Relaxed structures: I4/m Ba2CaWO6(110) on Fm-3m BaO(100)

2 cells of Ba2CaWO6(110) on 5 of BaO(100), with [001] along [01-3]; the film is strained by +4.1% and +4.1% in the plane and −1.7% along its normal. The learned potential PET-MAD placed the film on the substrate, for up to three pairs of terminations. DFT then relaxed up to 6 Å on each side of the interface, with the rest of the substrate held and the rest of the film rigid, and the same atoms of each slab alone.

The interface (55 Ba, 10 Ca, 95 O and 10 W atoms), relaxed in r2SCAN+rVV10:
170
Lattice="3.9007 7.8013 0 -7.8013 3.9007 0 0 0 51.2" pbc="T T F"
Ba -3.901 3.9 6.711
Ba 0 3.9 6.711
Ba -3.901 7.8 6.711
Ba -0.001 7.8 6.711
Ba 3.9 7.8 6.711
O -1.955 1.942 6.849
O -5.856 5.843 6.849
O -1.955 5.843 6.849
O 1.946 5.843 6.849
O -1.955 9.743 6.849
O -0.007 0.004 9.383
Ba -1.947 1.954 9.441
O -3.908 3.905 9.383
O -0.007 3.905 9.383
Ba -5.848 5.855 9.441
Ba -1.947 5.855 9.441
Ba 1.953 5.855 9.441
O -3.908 7.806 9.383
O -0.007 7.806 9.383
Ba -1.947 9.755 9.441
Ba 0 0 12.221
O -1.95 1.95 12.221
Ba -3.901 3.901 12.221
Ba 0 3.901 12.221
O -5.851 5.851 12.221
O -1.95 5.851 12.221
O 1.95 5.851 12.221
Ba -3.901 7.801 12.221
Ba 0 7.801 12.221
O -1.95 9.752 12.221
O 0 0 14.979
Ba -1.95 1.95 14.979
O -3.901 3.901 14.979
O 0 3.901 14.979
Ba -5.851 5.851 14.979
Ba -1.95 5.851 14.979
Ba 1.95 5.851 14.979
O -3.901 7.801 14.979
O 0 7.801 14.979
Ba -1.95 9.752 14.979
Ba 0 0 17.738
O -1.95 1.95 17.738
Ba -3.901 3.901 17.738
Ba 0 3.901 17.738
O -5.851 5.851 17.738
O -1.95 5.851 17.738
O 1.95 5.851 17.738
Ba -3.901 7.801 17.738
Ba 0 7.801 17.738
O -1.95 9.752 17.738
Ba -1.933 2.008 20.436
O 0.005 3.907 20.365
Ba -1.959 9.73 20.378
O -3.836 3.919 20.476
Ba 1.939 5.794 20.455
O -3.949 7.766 20.503
O 0.139 7.849 20.471
O 3.778 7.753 20.477
Ba -1.812 5.824 20.615
Ba -5.984 5.887 20.608
O -1.934 9.749 22.886
Ba -4.278 4.122 23.178
Ba -3.554 7.516 23.246
O -6.438 5.516 23.339
O -1.324 6.242 23.341
Ba 0.132 8.267 23.3
Ba -3.987 11.257 23.293
O 2.507 5.212 23.948
O -2.452 2.657 23.979
Ba 0.006 3.934 24.07
O -4.485 3.77 25.699
Ca -1.14 6.715 25.848
O -3.295 8.021 25.763
W -2.787 2.815 25.932
Ca -6.636 5.065 25.854
O 0.192 8.911 25.856
W -5.014 8.976 25.92
O -4.073 10.673 25.859
O -1.95 4.574 26.024
O 1.017 5.818 26.048
O -5.831 7.212 25.983
O -1.018 2.072 26.16
Ba -1.953 9.785 27.733
O -3.056 2.817 27.789
O -4.879 9.013 27.783
Ba -3.871 5.853 27.95
Ba 1.93 7.838 27.881
Ba 0.027 3.958 28.012
O -6.506 4.808 28.05
O -1.049 6.917 28.042
O -0.712 1.854 29.8
O -1.835 5.096 29.924
O -2.755 7.714 29.927
O -3.728 10.958 29.942
Ca -2.915 2.946 29.98
W -6.775 4.885 29.953
O 0.756 5.996 29.993
O -5.931 6.673 29.965
W -0.988 6.883 29.954
O -0.102 8.601 30.002
Ca -4.843 8.816 29.976
O -5.005 4.069 30.147
O -6.924 4.939 31.852
O -1.073 6.889 31.852
Ba 0.022 3.918 32.011
Ba -3.864 5.89 32.012
Ba 1.987 7.841 32.012
Ba -1.929 9.769 32.011
O -2.768 2.935 32.173
O -4.718 8.786 32.173
O -4.643 3.831 33.961
O 1.208 5.781 33.961
O -5.716 7.057 34.045
O 0.135 9.008 34.045
W -2.896 2.956 34.072
O -2.016 4.706 34.102
Ca -6.797 4.904 34.072
Ca -0.946 6.855 34.072
W -4.846 8.807 34.072
O -3.966 10.557 34.102
O -1.15 2.077 34.181
O -3.101 7.928 34.181
O -3.023 2.989 35.971
O -4.973 8.839 35.971
Ba 0.037 3.94 36.131
Ba -3.879 5.869 36.129
Ba 1.972 7.819 36.129
Ba -1.913 9.791 36.131
O -6.669 4.885 36.292
O -0.818 6.836 36.292
O -0.743 1.88 38.079
O -2.693 7.731 38.079
Ca -2.896 2.954 38.191
W -6.796 4.906 38.191
O -1.815 5.107 38.163
O -5.917 6.656 38.22
W -0.945 6.857 38.191
O -0.066 8.607 38.22
Ca -4.847 8.805 38.191
O -3.765 10.958 38.163
O -5.051 4.027 38.3
O 0.8 5.978 38.3
O -6.948 4.952 40.084
O -1.097 6.903 40.084
Ba 0.025 3.916 40.207
Ba -3.854 5.906 40.205
Ba 1.997 7.857 40.205
Ba -1.925 9.767 40.207
O -2.607 2.845 40.404
O -4.558 8.696 40.404
O -4.587 3.802 42.039
O 1.264 5.752 42.039
W -2.836 2.938 42.309
O -1.978 4.698 42.306
O -5.668 7.034 42.269
W -4.786 8.789 42.309
O 0.182 8.985 42.269
O -3.928 10.549 42.306
Ca -6.815 4.926 42.352
Ca -0.964 6.877 42.352
O -1.115 2.074 42.517
O -3.065 7.925 42.517
Ba 0.117 4.173 44.146
Ba -4.001 5.706 44.129
Ba 1.85 7.656 44.129
Ba -1.833 10.024 44.146
O -3.103 3.051 44.178
O -5.053 8.902 44.178
O -6.183 4.619 44.477
O -0.332 6.569 44.477

The strained slab of I4/m Ba2CaWO6(110) alone (20 Ba, 10 Ca, 60 O and 10 W atoms), relaxed in r2SCAN+rVV10:
100
Lattice="3.9007 7.8013 0 -7.8013 3.9007 0 0 0 32" pbc="T T F"
O -4.577 3.805 6.632
O 1.277 5.756 6.63
Ca -6.787 4.906 6.676
Ca -0.94 6.857 6.676
O -5.685 7.107 6.843
O 0.166 9.058 6.843
O -2.039 4.654 6.886
O -3.989 10.505 6.889
O -1.216 2.121 6.979
W -2.945 2.977 7.025
O -3.166 7.971 6.979
W -4.895 8.827 7.025
Ba 0.009 3.932 8.729
Ba -3.881 5.893 8.73
Ba 1.969 7.844 8.725
Ba -1.943 9.785 8.73
O -3.144 3.05 8.8
O -5.095 8.899 8.8
O -6.62 4.853 8.909
O -0.769 6.802 8.909
O -0.722 1.879 10.704
O -2.673 7.73 10.704
W -6.778 4.898 10.842
O -1.807 5.107 10.825
W -0.927 6.848 10.842
O -3.756 10.958 10.825
Ca -2.886 2.949 10.936
O -5.903 6.643 10.885
O -0.052 8.593 10.885
Ca -4.836 8.801 10.936
O -5.049 4.027 11.014
O 0.801 5.977 11.015
O -6.92 4.937 12.754
O -1.069 6.888 12.754
Ba 0.025 3.917 12.913
Ba -3.86 5.889 12.914
Ba 1.991 7.839 12.914
Ba -1.925 9.768 12.913
O -2.764 2.933 13.075
O -4.715 8.784 13.075
O -4.64 3.829 14.863
O 1.211 5.78 14.863
O -5.712 7.056 14.947
O 0.139 9.006 14.947
W -2.892 2.954 14.974
O -2.013 4.704 15.004
Ca -6.793 4.903 14.974
Ca -0.942 6.853 14.974
W -4.842 8.806 14.974
O -3.963 10.555 15.004
O -1.147 2.075 15.084
O -3.097 7.926 15.084
O -3.019 2.987 16.872
O -4.97 8.838 16.872
Ba 0.04 3.938 17.033
Ba -3.875 5.867 17.031
Ba 1.976 7.817 17.031
Ba -1.91 9.79 17.033
O -6.665 4.884 17.194
O -0.814 6.834 17.194
O -0.739 1.879 18.981
O -2.689 7.73 18.981
Ca -2.893 2.953 19.093
W -6.793 4.905 19.093
O -1.811 5.106 19.065
O -5.913 6.655 19.122
W -0.942 6.855 19.093
O -0.062 8.605 19.122
Ca -4.843 8.804 19.093
O -3.762 10.957 19.065
O -5.048 4.026 19.202
O 0.804 5.976 19.202
O -6.944 4.951 20.986
O -1.093 6.901 20.986
Ba 0.029 3.915 21.109
Ba -3.851 5.905 21.107
Ba 2 7.855 21.107
Ba -1.921 9.766 21.109
O -2.604 2.844 21.306
O -4.554 8.695 21.306
O -4.583 3.8 22.941
O 1.268 5.751 22.941
W -2.832 2.937 23.21
O -1.974 4.697 23.208
O -5.665 7.033 23.171
W -4.782 8.788 23.21
O 0.186 8.983 23.171
O -3.924 10.548 23.208
Ca -6.812 4.925 23.255
Ca -0.961 6.875 23.255
O -1.111 2.072 23.419
O -3.062 7.923 23.419
Ba 0.121 4.172 25.048
Ba -3.998 5.704 25.031
Ba 1.853 7.654 25.031
Ba -1.83 10.023 25.048
O -3.099 3.05 25.08
O -5.05 8.9 25.08
O -6.179 4.618 25.379
O -0.328 6.568 25.379

The interface (55 Ba, 10 Ca, 95 O and 10 W atoms), relaxed in r2SCAN+rVV10:
170
Lattice="3.9007 7.8013 0 -7.8013 3.9007 0 0 0 51.2" pbc="T T F"
Ba -3.901 3.9 6.657
Ba 0 3.9 6.657
Ba -3.901 7.8 6.657
Ba -0.001 7.8 6.657
Ba 3.9 7.8 6.657
O -1.955 1.942 6.795
O -5.856 5.843 6.795
O -1.955 5.843 6.795
O 1.946 5.843 6.795
O -1.955 9.743 6.795
O -0.007 0.004 9.328
O -3.908 3.905 9.328
O -0.007 3.905 9.328
O -3.908 7.806 9.328
O -0.007 7.806 9.328
Ba -1.947 1.954 9.386
Ba -5.848 5.855 9.386
Ba -1.947 5.855 9.386
Ba 1.953 5.855 9.386
Ba -1.947 9.755 9.386
Ba 0 0 12.167
O -1.95 1.95 12.167
Ba -3.901 3.901 12.167
Ba 0 3.901 12.167
O -5.851 5.851 12.167
O -1.95 5.851 12.167
O 1.95 5.851 12.167
Ba -3.901 7.801 12.167
Ba 0 7.801 12.167
O -1.95 9.752 12.167
O 0 0 14.925
Ba -1.95 1.95 14.925
O -3.901 3.901 14.925
O 0 3.901 14.925
Ba -5.851 5.851 14.925
Ba -1.95 5.851 14.925
Ba 1.95 5.851 14.925
O -3.901 7.801 14.925
O 0 7.801 14.925
Ba -1.95 9.752 14.925
Ba 0 0 17.683
O -1.95 1.95 17.683
Ba -3.901 3.901 17.683
Ba 0 3.901 17.683
O -5.851 5.851 17.683
O -1.95 5.851 17.683
O 1.95 5.851 17.683
Ba -3.901 7.801 17.683
Ba 0 7.801 17.683
O -1.95 9.752 17.683
Ba -1.942 2.053 20.4
O -3.989 3.916 20.416
Ba 2.038 5.821 20.446
O -3.878 7.779 20.433
O 0.009 7.754 20.433
O -7.764 3.952 20.544
O 0.051 3.999 20.477
Ba -1.998 5.803 20.469
Ba -5.841 5.904 20.481
Ba -1.959 9.725 20.467
O -2.093 1.807 22.894
Ba 0.124 7.671 22.949
Ba -0.063 0.231 23.125
Ba -4.095 3.741 23.238
O -2.108 5.594 23.232
O 2.264 5.94 23.222
O -1.744 9.372 23.164
Ba 0.033 4.097 23.32
O -5.988 5.982 23.315
Ba -3.773 7.689 23.321
O -4.846 3.637 25.793
O 0.556 4.907 25.793
Ba 2.786 6.123 25.983
O -1.584 1.822 26.124
Ba -6.288 6.294 26.104
O -3.766 7.564 26.072
Ba -0.723 8.904 26.126
Ba -2.407 4.6 26.191
O -1.757 6.689 27.776
O 1.452 7.633 27.839
O 0.209 0.802 27.915
O -2.678 9.281 27.919
W -1.576 1.591 27.975
Ca -5.481 3.625 27.965
Ca 0.309 5.468 27.97
W -3.513 7.509 28.002
O -4.334 5.749 28.068
O -3.36 2.4 28.191
O -0.82 3.382 28.24
O -5.266 8.342 28.206
O -1.485 1.348 29.905
O -3.275 7.467 29.877
Ba 1.252 2.565 30.082
Ba -2.592 4.548 30.111
Ba -0.565 8.421 30.084
Ba -4.505 10.438 30.051
O -5.588 3.683 30.205
O 0.24 5.64 30.205
O -3.751 2.706 31.989
O 2.1 4.656 31.989
Ca -1.6 1.627 32.1
W -5.499 3.579 32.1
O -0.526 3.784 32.073
O -4.627 5.332 32.13
W 0.352 5.529 32.1
O 1.224 7.283 32.13
Ca -3.55 7.478 32.1
O -2.476 9.635 32.073
O -7.25 4.448 32.21
O -1.399 6.398 32.21
O -5.397 3.497 33.999
O 0.454 5.447 33.999
Ba -2.579 4.54 34.158
Ba -6.472 6.515 34.159
Ba -0.621 8.466 34.159
Ba -4.53 10.391 34.158
O -1.692 1.718 34.32
O -3.642 7.569 34.32
O 0.15 0.755 36.108
O -1.8 6.606 36.108
W -1.599 1.629 36.219
O -0.726 3.382 36.249
Ca -5.5 3.577 36.219
Ca 0.351 5.528 36.219
O -4.427 5.734 36.192
W -3.549 7.48 36.219
O 1.424 7.684 36.192
O -2.677 9.233 36.249
O -3.349 2.497 36.328
O -5.299 8.348 36.328
O -1.496 1.546 38.117
O -3.446 7.397 38.117
Ba -2.571 4.565 38.278
Ba -6.48 6.49 38.276
Ba -0.629 8.441 38.276
Ba -4.521 10.416 38.278
O -5.593 3.668 38.439
O 0.258 5.619 38.439
O -3.751 2.706 40.226
O 2.1 4.656 40.226
Ca -1.599 1.623 40.261
O -0.506 3.778 40.292
Ca -3.549 7.474 40.261
O -2.456 9.629 40.292
W -5.494 3.57 40.359
O -4.621 5.318 40.382
W 0.357 5.52 40.359
O 1.23 7.269 40.382
O -7.242 4.438 40.473
O -1.391 6.388 40.473
O -5.402 3.478 42.291
O 0.449 5.428 42.291
O -1.74 1.784 42.403
O -3.691 7.635 42.403
Ba -2.587 4.574 42.485
Ba -6.485 6.514 42.488
Ba -0.634 8.464 42.488
Ba -4.538 10.425 42.485
W -1.628 1.663 44.185
W -3.578 7.514 44.185
O 0.086 0.79 44.259
O -4.391 5.786 44.309
O -1.864 6.641 44.259
O 1.46 7.736 44.309
O -0.747 3.326 44.414
O -2.697 9.178 44.414
O -3.294 2.47 44.514
Ca -5.499 3.577 44.527
Ca 0.352 5.527 44.527
O -5.245 8.321 44.514

The strained slab of I4/m Ba2CaWO6(110) alone (20 Ba, 10 Ca, 60 O and 10 W atoms), relaxed in r2SCAN+rVV10:
100
Lattice="3.9007 7.8013 0 -7.8013 3.9007 0 0 0 32" pbc="T T F"
O -4.886 3.266 6.658
O 0.965 5.218 6.658
O -1.8 1.737 6.95
Ba -2.694 4.356 6.997
Ba -6.39 6.714 6.997
O -3.753 7.585 6.95
Ba -0.537 8.663 6.998
Ba -4.643 10.207 6.997
O 0.185 0.747 8.599
O -1.765 6.598 8.6
W -1.542 1.596 8.82
Ca -5.516 3.583 8.768
Ca 0.336 5.534 8.769
O -4.377 5.699 8.831
W -3.493 7.447 8.82
O 1.474 7.65 8.83
O -0.691 3.363 8.856
O -2.642 9.214 8.854
O -3.289 2.459 9.102
O -5.241 8.31 9.101
O -1.317 1.467 10.726
O -3.268 7.319 10.726
Ba -2.564 4.561 10.93
Ba -6.478 6.474 10.929
Ba -0.628 8.425 10.93
Ba -4.515 10.411 10.93
O -5.605 3.666 11.037
O 0.247 5.617 11.037
O -3.743 2.696 12.82
O 2.108 4.647 12.82
Ca -1.592 1.618 12.932
W -5.491 3.57 12.932
O -0.518 3.775 12.904
W 0.36 5.52 12.932
Ca -3.542 7.469 12.932
O -2.469 9.626 12.904
O -7.242 4.438 13.041
O -4.619 5.323 12.962
O -1.391 6.389 13.041
O 1.232 7.274 12.962
O -5.389 3.487 14.83
O 0.462 5.438 14.83
Ba -2.571 4.531 14.989
Ba -6.464 6.506 14.991
Ba -0.613 8.457 14.991
Ba -4.522 10.382 14.989
O -1.684 1.709 15.152
O -3.635 7.56 15.152
O 0.158 0.746 16.939
O -1.793 6.597 16.939
O -4.419 5.725 17.023
O 1.432 7.675 17.023
W -1.591 1.619 17.05
O -0.718 3.373 17.08
Ca -5.493 3.568 17.05
Ca 0.359 5.518 17.05
W -3.541 7.47 17.05
O -2.669 9.224 17.08
O -3.341 2.488 17.16
O -5.291 8.339 17.16
O -1.488 1.537 18.949
O -3.439 7.388 18.949
Ba -2.563 4.556 19.109
Ba -6.472 6.481 19.108
Ba -0.621 8.431 19.108
Ba -4.513 10.407 19.109
O -5.585 3.659 19.27
O 0.266 5.609 19.27
Ca -1.591 1.614 21.093
O -3.743 2.696 21.058
O -0.498 3.769 21.123
O 2.108 4.647 21.058
Ca -3.541 7.465 21.093
O -2.449 9.62 21.123
W -5.486 3.561 21.19
O -4.613 5.309 21.214
W 0.365 5.511 21.19
O 1.238 7.26 21.214
O -7.234 4.429 21.304
O -1.383 6.379 21.304
O -5.394 3.469 23.122
O 0.457 5.419 23.122
O -1.732 1.775 23.234
O -3.683 7.626 23.234
Ba -2.579 4.565 23.317
Ba -6.478 6.505 23.32
Ba -0.626 8.455 23.32
Ba -4.53 10.416 23.317
W -1.62 1.654 25.016
W -3.57 7.505 25.016
O 0.094 0.781 25.091
O -4.383 5.777 25.14
O -1.856 6.632 25.091
O 1.468 7.727 25.14
O -0.739 3.317 25.245
O -2.689 9.168 25.245
O -3.287 2.461 25.346
O -5.237 8.312 25.346
Ca -5.492 3.568 25.358
Ca 0.359 5.518 25.358
